Relaxed structures: amorphous Al29Ta27Hf25Si19 oxide

A learned potential made each cell by melting and quenching, and DFT then relaxed it at 0 K.

A cell of the glass, with its volume free (Al9Hf8O64Si6Ta9), relaxed in r2SCAN+rVV10:
96
Lattice="10.889 0 0 0 10.889 0 0 0 10.889" pbc="T T T"
Hf 1.003 7.749 0.071
Si 10.851 0.129 0.233
Al 4.115 4.585 0.174
O 1.106 9.856 0.217
O 3.611 10.377 0.22
O 5.732 3.788 0.281
Ta 7.76 0.595 0.517
Hf 10.328 5.05 0.535
O 6.642 6.756 0.6
O 7.978 9.629 0.739
O 5.92 0.493 0.918
O 5.424 8.797 1.333
Si 4.733 10.324 1.327
O 9.78 0.611 1.368
O 1.248 6.223 1.387
O 10.446 8.498 1.493
O 10.626 3.409 1.624
O 4.126 5.502 1.667
O 7.757 2.094 1.931
Al 6.383 3.287 1.883
Ta 5.375 6.987 2.174
O 9.496 6.023 2.298
O 6.64 4.955 2.532
O 5.006 2.691 2.693
Hf 9.675 2.251 2.839
O 4.236 10.682 2.821
O 2.148 3.857 2.862
Hf 2.515 5.825 2.989
O 3.776 7.455 3.03
O 1.011 1.137 3.087
Ta 10.264 7.698 3.095
O 8.783 3.829 3.634
Si 1.692 2.561 3.679
Ta 8.056 5.553 3.67
O 6.44 7.106 3.722
O 1.049 7.183 3.812
O 10.372 9.593 4.09
Si 4.634 2.67 4.241
O 8.746 7.446 4.187
O 7.724 9.851 4.205
Al 0.955 10.644 4.233
O 3.06 2.042 4.426
O 0.412 2.923 4.638
O 9.407 1.046 4.652
O 2.44 9.812 4.656
Ta 4.259 10.687 4.73
O 5.369 1.374 4.938
O 4.78 4.122 4.889
Al 6.899 8.439 4.892
Si 9.052 10.345 4.899
O 5.311 9.282 5.062
O 2.542 5.634 5.174
O 10.596 5.667 5.487
Al 1.133 6.631 5.535
O 7.955 5.302 5.551
O 0.716 0.185 5.953
Al 3.825 4.801 6.197
Hf 10.593 1.947 6.291
Si 9.364 5.197 6.383
O 7.239 7.949 6.472
O 1.011 8.074 6.489
O 9.029 10.119 6.523
O 3.411 0.314 6.551
Ta 2.023 9.632 6.847
O 9.564 3.659 6.885
O 3.482 3.448 7.219
O 4.352 6.093 7.24
O 3.526 8.615 7.305
Al 3.037 1.813 7.401
O 1.218 2.278 7.542
O 9.244 6.032 7.737
O 9.262 1.464 7.847
Al 8.104 7.328 7.757
Ta 8.701 10.531 8.41
O 7.061 4.055 8.546
Ta 4.074 7.317 8.62
O 1.638 10.172 8.571
Hf 8.879 3.291 8.896
O 8.575 8.64 8.864
O 7.015 6.764 9.021
O 3.069 1.455 9.15
O 5.216 8.567 9.432
O 7.142 10.695 9.419
Hf 1.572 2.862 9.529
O 2.497 7.368 9.648
O 10.685 3.828 9.7
O 9.9 10.69 9.846
O 4.743 5.71 9.852
Al 2.386 0.028 10.035
Ta 6.686 5.163 9.992
O 8.271 1.966 10.205
O 10.492 6.701 10.26
Hf 6.95 8.458 10.339
O 2.573 4.041 10.634
O 1.029 1.298 10.678
O 8.436 4.693 10.695

A cell of the glass, with its volume free (Al10Hf8O65Si7Ta8), relaxed in r2SCAN+rVV10:
98
Lattice="10.5014 0 0 0 10.5014 0 0 0 10.5014" pbc="T T T"
O 7.333 4.832 0.013
Ta 7.01 6.638 0.021
O 2.008 6.495 0.155
Hf 8.919 9.387 0.216
O 4.91 6.741 0.27
O 8.884 7.244 0.342
O 7.577 0.605 0.352
O 4.43 3.974 0.512
Al 1.154 0.507 0.558
O 2.586 9.931 0.82
Al 1.956 8.136 0.878
O 9.346 2.905 1.025
O 4.206 1.516 1.1
Hf 10.419 6.017 1.086
O 10.125 0.162 1.332
Si 3.83 0.071 1.688
O 6.489 2.386 1.738
O 6.677 7.297 1.804
O 5.2 9.646 1.763
O 1.609 1.721 1.868
O 0.611 7.705 2.028
Al 4.899 7.715 2.004
Al 0.137 2.837 2.14
Ta 6.854 0.479 2.158
O 3.144 7.943 2.222
O 8.163 9.516 2.224
Ta 4.951 3.608 2.359
O 0.519 4.521 2.407
O 9.02 5.924 2.679
O 3.339 4.727 2.84
O 6.182 4.842 2.838
Al 9.578 10.452 3.066
O 3.29 0.28 3.229
O 8.344 1.293 3.155
O 0.852 10.078 3.449
Si 1.708 1.008 3.48
Hf 7.234 6.386 3.601
O 0.24 1.966 3.733
O 5.19 7.243 3.753
Hf 1.626 8.18 3.827
O 4.558 2.687 3.895
Al 10.244 5.393 3.912
O 6.118 0.554 4.074
O 1.403 6.118 4.155
Si 2.666 5.043 4.26
O 7.499 8.217 4.36
O 7.557 3.176 4.836
O 8.98 10.165 4.861
O 2.19 1.431 4.991
O 9.983 4.058 5.03
O 3.143 8.25 5.04
Ta 7.815 1.345 5.133
O 8.99 6.26 5.11
Hf 4.324 1.159 5.18
O 2.058 3.872 5.198
Si 4.379 7.24 5.179
O 0.132 8.19 5.158
O 3.748 5.691 5.308
Al 0.624 2.668 5.399
O 6.739 5.652 5.536
Ta 8.815 8.354 5.592
Ta 8.284 4.547 6.025
O 9.382 1.844 6.213
O 6.539 1.274 6.54
O 5.244 7.372 6.512
O 3.937 10.347 6.555
O 4.36 2.674 6.679
O 0.548 10.36 7.038
Al 5.789 5.748 7.145
O 7.734 8.685 7.149
O 1.041 2.681 7.193
Hf 2.788 3.89 7.247
O 6.808 4.121 7.339
O 9.411 4.993 7.474
Al 5.93 2.598 7.563
O 1.637 5.452 7.85
O 10.381 7.356 7.933
O 4.323 5.235 8.035
Ta 10.266 1.431 8.085
Si 3.876 10.011 8.117
Si 0.106 5.721 8.279
Si 6.581 8.376 8.256
Ta 0.703 9.021 8.325
O 2.594 8.974 8.403
O 5.229 9.183 8.441
O 6.6 6.705 8.49
O 8.77 2.284 8.81
O 9.516 10.117 8.879
O 3.755 0.787 9.051
O 2.947 3.421 9.208
O 5.858 2.467 9.3
O 0.954 1.281 9.534
O 10.347 5.25 9.787
O 7.21 8.616 9.772
Al 4.178 2.272 9.937
Hf 3.534 5.383 9.909
O 0.634 8.925 10.273
Hf 7.718 2.746 10.47

A cell of the glass, with its volume free (Al9Hf8O64Si6Ta9), relaxed in r2SCAN+rVV10:
96
Lattice="10.9187 0 0 0 10.9187 0 0 0 10.9187" pbc="T T T"
Ta 5.407 0.706 0.165
O 1.037 4.106 0.242
O 10.828 7.564 0.228
O 5.894 4.916 0.527
O 8.692 2.63 0.681
Ta 10.773 2.869 0.841
O 5.547 10.084 1.197
O 4.173 1.558 1.312
O 0.874 1.503 1.444
O 2.202 7.938 1.52
Al 1.548 10.801 1.603
Hf 4.109 8.852 1.788
O 6.457 1.821 1.981
Al 5.081 5.443 1.95
O 0.193 9.744 1.972
Si 7.951 2.416 2.148
O 5.389 7.197 2.056
Ta 0.409 7.908 2.112
O 3.491 4.955 2.265
O 0.443 5.956 2.378
O 2.999 10.351 2.485
O 10.572 3.509 2.812
O 7.954 3.887 2.793
O 8.93 1.367 2.909
Al 4.92 1.716 2.947
Si 0.305 4.869 3.536
O 5.878 5.247 3.533
O 7.839 6.873 3.678
Al 3.278 4.44 3.892
O 10.86 8.052 3.949
O 4.541 8.581 3.857
Ta 6.056 7.173 3.951
O 4.309 2.959 4.099
O 0.97 0.581 4.222
Hf 10.28 1.871 4.236
O 1.572 4.241 4.264
O 5.329 0.634 4.361
Hf 7.867 4.84 4.5
O 10.169 5.625 4.624
O 9.203 3.286 5.159
O 3.605 5.712 5.156
Si 10.443 7.179 5.245
O 6.895 3.159 5.296
Hf 4.387 10.003 5.284
O 6.509 8.608 5.38
O 8.933 0.956 5.731
O 6.164 6.074 5.709
O 9.057 7.774 5.841
Hf 5.192 2.222 5.947
O 2.406 9.567 5.908
Ta 1.604 0.478 5.979
O 3.422 1.022 5.966
O 0.462 2.066 6.131
Si 8.173 2.413 6.278
O 0.684 7.304 6.334
Si 7.678 8.322 6.488
O 8.375 5.108 6.621
Ta 4.621 5.698 6.691
O 0.117 10.19 6.771
O 4.474 3.794 6.927
Al 9.383 10.77 7.036
O 6.858 1.807 7.219
Al 1.181 8.741 7.207
O 4.932 9.991 7.156
O 8.054 9.67 7.297
O 9.128 2.765 7.655
O 4.254 7.327 7.666
O 7.266 7.36 7.715
Hf 0.266 2.591 8.077
O 1.661 1.063 8.185
Ta 7.923 5.653 8.255
O 1.255 4.151 8.379
O 5.874 5.405 8.411
O 2.497 9.299 8.5
O 9.103 0.392 8.681
Ta 4.629 8.928 8.712
O 0.306 8.307 8.814
O 9.458 6.32 9.185
Al 2.459 0.022 9.327
O 6.302 9.163 9.333
Al 7.884 10.004 9.268
O 7.671 4.107 9.415
Hf 8.207 2.08 9.519
O 4.219 0.109 9.652
Si 9.987 7.754 9.729
O 3.691 4.013 9.832
Ta 5.522 4.147 9.844
Al 2.062 4.688 9.823
O 2.25 6.377 9.775
O 10.355 2.341 9.93
O 6.009 2.334 9.986
O 8.852 8.792 9.997
Hf 1.89 8.152 10.283
O 7.317 0.399 10.39
O 3.928 8.468 10.549
O 1.77 10.353 10.802

A cell of the glass, with its volume free (Al9Hf8O64Si6Ta9), relaxed in r2SCAN+rVV10:
96
Lattice="10.7247 0 0 0 10.7247 0 0 0 10.7247" pbc="T T T"
O 5.426 1.836 0.008
O 2.478 5.536 0.056
O 6.937 10.15 0.095
O 5.602 7.464 0.191
Al 5.508 9.167 0.323
Si 6.71 0.924 0.505
Si 7.984 3.518 0.564
O 9.561 3.827 0.604
O 2.398 8.624 0.569
Si 9.642 7.642 0.826
O 3.349 1.273 1.082
O 9.7 9.272 1.068
Hf 6.448 6.048 1.169
O 8.246 7.07 1.488
O 0.774 2.291 1.557
O 4.928 4.603 1.61
O 0.16 7.084 1.662
Si 10.587 3.605 1.829
O 4.536 9.609 1.791
Hf 2.932 5.157 1.916
Hf 4.955 2.565 2.015
O 7.251 3.21 1.995
O 6.383 0.917 2.131
O 0.868 4.809 2.116
O 3.591 6.963 2.413
Ta 2.895 8.672 2.399
O 9.219 0.775 2.459
O 1.429 10.359 2.463
Ta 2.127 1.521 2.647
O 3.098 3.267 2.65
Ta 10.209 9.968 2.731
O 9.629 3.437 3.139
O 6.492 8.553 3.108
O 6.904 5.901 3.223
Al 0.563 6.418 3.255
O 4.059 1.135 3.483
Al 7.812 7.483 3.509
O 9.382 8.408 3.549
Hf 7.946 1.789 3.627
O 1.423 8.053 3.68
Hf 5.528 10.106 3.654
O 5.836 2.87 4.055
O 2.008 5.478 4.095
O 9.932 5.817 4.2
O 3.616 9.258 4.211
O 1.25 1.72 4.263
Al 6.292 4.648 4.274
O 7.186 0.247 4.438
O 10.134 10.305 4.737
O 4.774 5.248 4.826
Al 4.551 1.903 5.02
Ta 9.494 4.178 4.969
O 9.364 2.12 5.133
O 7.688 4.316 5.285
O 7.93 7.795 5.342
Al 0.182 1.032 5.467
O 3.358 3.031 5.497
Ta 3.129 4.892 5.517
Al 9.53 8.722 5.464
Hf 2.064 8.665 5.583
O 5.092 0.41 5.802
O 0.269 7.734 6.023
O 3.07 6.924 6.137
O 1.371 10.418 6.267
O 10.644 4.177 6.477
Al 7.148 7.503 6.902
O 0.269 1.707 7.149
O 5.577 6.741 7.059
Si 4.13 7.33 7.339
O 3.807 8.99 7.28
O 9.6 9.253 7.303
O 3.134 4.731 7.448
O 6.584 9.08 7.445
O 8.553 6.698 7.612
Ta 5.498 10.57 7.612
Si 10.464 3.153 7.761
O 4.279 1.332 8.119
Ta 10.184 7.455 8.086
O 6.903 0.92 8.178
O 8.941 3.018 8.222
Hf 0.379 10.58 8.172
O 0.794 6.099 8.312
O 1.066 8.699 8.564
O 3.434 6.987 8.787
Al 8.371 1.52 8.877
O 0.745 3.611 8.927
Ta 2.131 4.948 9.027
O 9.688 0.51 9.264
O 2.091 0.227 9.369
Hf 2.833 8.859 9.427
O 4.609 9.934 9.645
Ta 3.537 1.467 9.819
O 3.066 3.211 9.759
O 9.722 7.469 9.943
O 7.882 1.961 10.617
O 7.203 4.729 10.604

A cell of the glass, with its volume free (Al11Hf9O69Si6Ta9), relaxed in r2SCAN+rVV10:
104
Lattice="10.905 0 0 0 10.905 0 0 0 10.905" pbc="T T T"
O 4.258 2.335 0.309
Ta 6.146 1.682 0.632
O 9.281 4.597 0.646
O 0.665 8.709 0.591
Ta 5.958 5.236 0.753
O 5.045 7.027 0.803
O 10.203 10.78 0.94
Ta 8.467 7.03 0.992
O 1.74 0.316 1.071
O 0.738 5.723 1.138
O 7.95 8.806 1.092
O 0.632 2.677 1.388
Si 0.703 10.082 1.488
O 6.195 3.494 1.627
O 7.473 0.725 1.686
O 2.695 7.44 1.683
Al 8.652 10.306 1.689
Al 10.098 3.854 2.052
O 7.251 5.984 2.129
O 4.455 5.125 2.175
O 9.856 7.355 2.193
Ta 0.858 7.3 2.273
O 9.27 2.348 2.42
Al 4.196 6.878 2.371
O 5.157 1.503 2.821
Si 1.294 2.361 2.9
O 2.859 2.623 2.891
O 0.8 9.322 2.951
O 9.419 4.993 3.233
O 4.631 9.71 3.335
Hf 4.539 3.452 3.363
O 9.216 10.492 3.354
O 0.585 3.685 3.593
O 0.848 1.012 3.658
Ta 8.188 1.526 3.664
Si 5.259 0.205 3.822
O 1.063 6.577 3.965
O 4.277 7.226 4.044
Ta 7.876 5.237 4.155
O 6.79 0.307 4.296
O 7.607 3.173 4.304
O 7.592 7.124 4.437
O 3.059 4.736 4.566
O 5.865 4.831 4.58
Al 1.305 4.894 4.635
Hf 10.79 10.48 4.652
Hf 3.778 8.983 5.088
O 9.396 1.291 5.161
O 4.394 0.245 5.278
O 10.265 8.494 5.334
Al 3.871 6.093 5.368
O 4.789 2.839 5.531
O 1.804 9.728 5.639
O 8.706 5.375 5.86
O 2.739 7.288 6.004
Si 5.61 4.182 6.129
Hf 8.479 7.674 6.085
O 0.601 5.389 6.192
Hf 0.789 7.474 6.316
O 5.121 8.469 6.335
O 7.949 9.549 6.409
O 2.381 1.487 6.715
Si 9.774 1.686 6.717
O 4.756 5.411 6.71
O 10.798 0.389 6.767
Ta 4.225 1.418 6.874
O 10.299 3.153 6.906
O 6.742 3.671 7.116
Al 9.965 4.894 7.083
O 9.919 6.874 7.54
Hf 1.669 10.663 7.557
O 8.501 1.409 7.723
O 6.032 0.999 7.762
O 7.292 7.109 7.751
Al 5.631 7.759 7.843
O 1.006 8.724 7.888
Hf 7.6 10.366 8.068
O 3.686 10.771 8.087
Al 7.059 2.405 8.234
O 4.19 2.877 8.19
O 8.85 4.698 8.604
O 6.022 9.285 8.748
O 4.431 7.059 8.841
Al 8.374 6.379 8.955
O 9.106 9.622 9.084
O 0.751 10.749 9.43
O 0.309 4.605 9.54
Al 4.658 10.154 9.474
Hf 10.797 8.699 9.556
O 1.956 2.356 9.773
O 1.399 7.027 9.801
Ta 3.619 3.41 9.886
O 7.023 2.403 10.019
Al 9.656 3.928 9.99
O 9.981 2.204 10.078
O 5.191 4.55 10.107
O 9.486 7.177 10.193
O 3.417 9.296 10.295
Hf 3.412 7.408 10.393
O 2.723 5.044 10.507
Si 1.162 5.554 10.455
O 7.285 6.146 10.46
O 5.555 0.197 10.63
Ta 0.64 1.389 10.663

A cell of the glass, with its volume free (Al9Hf8O64Si6Ta9), relaxed in r2SCAN+rVV10:
96
Lattice="10.6699 0 0 0 10.6699 0 0 0 10.6699" pbc="T T T"
Hf 9.035 3.65 0.046
O 0.416 4.227 0.017
Hf 4.925 6.038 0.248
Ta 4.651 2.337 0.345
O 3.635 0.184 0.475
Al 10.277 0.131 0.597
O 9.978 1.926 0.617
Al 1.104 2.531 0.622
O 2.922 2.831 0.705
Ta 8.211 8.503 0.712
O 3.005 5.625 0.821
O 0.529 6.865 0.756
O 7.432 2.825 1.027
O 6.756 9.472 1.121
O 1.291 0.724 1.185
O 4.62 8.004 1.21
Ta 1.321 5.314 1.427
O 8.921 4.994 1.645
O 9.81 9.437 1.662
O 5.585 5.598 2.091
O 5.132 2.1 2.233
O 0.881 3.393 2.272
O 8.494 7.512 2.342
Al 2.145 10.496 2.4
O 2.682 8.881 2.61
Si 4.212 8.416 2.743
Ta 7.085 2.387 2.788
O 8.84 1.856 3.101
Al 10.251 2.875 3.302
O 1.474 5.825 3.305
Ta 8.613 5.795 3.33
O 5.118 9.558 3.413
O 0.691 10.411 3.478
O 2.879 0.874 3.611
O 7.15 4.064 3.587
Hf 9.71 9.105 3.658
O 8.011 9.866 3.804
O 4.335 7.178 3.875
Hf 5.508 5.399 3.969
O 9.724 4.406 4.105
O 10.129 7.1 4.24
O 6.137 1.224 4.27
O 4.359 3.71 4.272
O 7.208 6.367 4.443
Al 6.435 10.101 4.415
Ta 4.241 1.917 4.483
Si 0.93 6.431 4.711
O 0.095 2.255 4.886
Ta 1.358 0.483 5.178
O 2.036 7.373 5.42
Al 3.753 7.283 5.541
O 10.302 9.887 5.523
O 2.495 1.997 5.71
O 0.554 5.402 5.902
O 6.431 9.47 6.009
O 2.437 9.861 5.97
Ta 10.311 3.758 6.073
O 4.529 5.798 6.081
O 4.728 1.648 6.317
O 8.547 3.864 6.593
O 4.372 8.313 6.885
O 0.585 0.861 7.021
Si 10.255 10.219 7.122
Si 6.048 8.66 7.309
O 3.183 4.034 7.549
O 5.743 3.972 7.532
Si 5.234 2.361 7.641
O 0.524 3.366 7.614
Si 4.423 5.056 7.571
O 6.892 7.327 7.639
O 6.756 1.881 7.749
O 8.803 10.482 7.666
Hf 2.191 2.255 7.845
Ta 2.641 8.922 7.816
O 0.452 9.042 7.83
Al 7.623 3.543 8.039
O 2.628 0.065 8.411
O 1.896 7.273 8.548
O 6.182 9.645 8.648
O 4.216 2.099 8.871
O 4.65 5.974 8.86
Hf 7.643 0.6 9.09
O 8.56 2.445 9.148
Al 7.625 6.643 9.066
O 8.003 4.915 9.171
O 3.764 8.746 9.351
O 1.425 1.818 9.642
O 9.059 7.577 9.679
Hf 0.412 7.864 9.672
Al 2.137 0.263 10.155
O 0.846 9.681 10.292
O 6.001 0.886 10.363
O 8.805 10.208 10.36
O 6.755 7.171 10.527
Hf 5.109 9.633 10.523
O 5.281 4.019 10.623
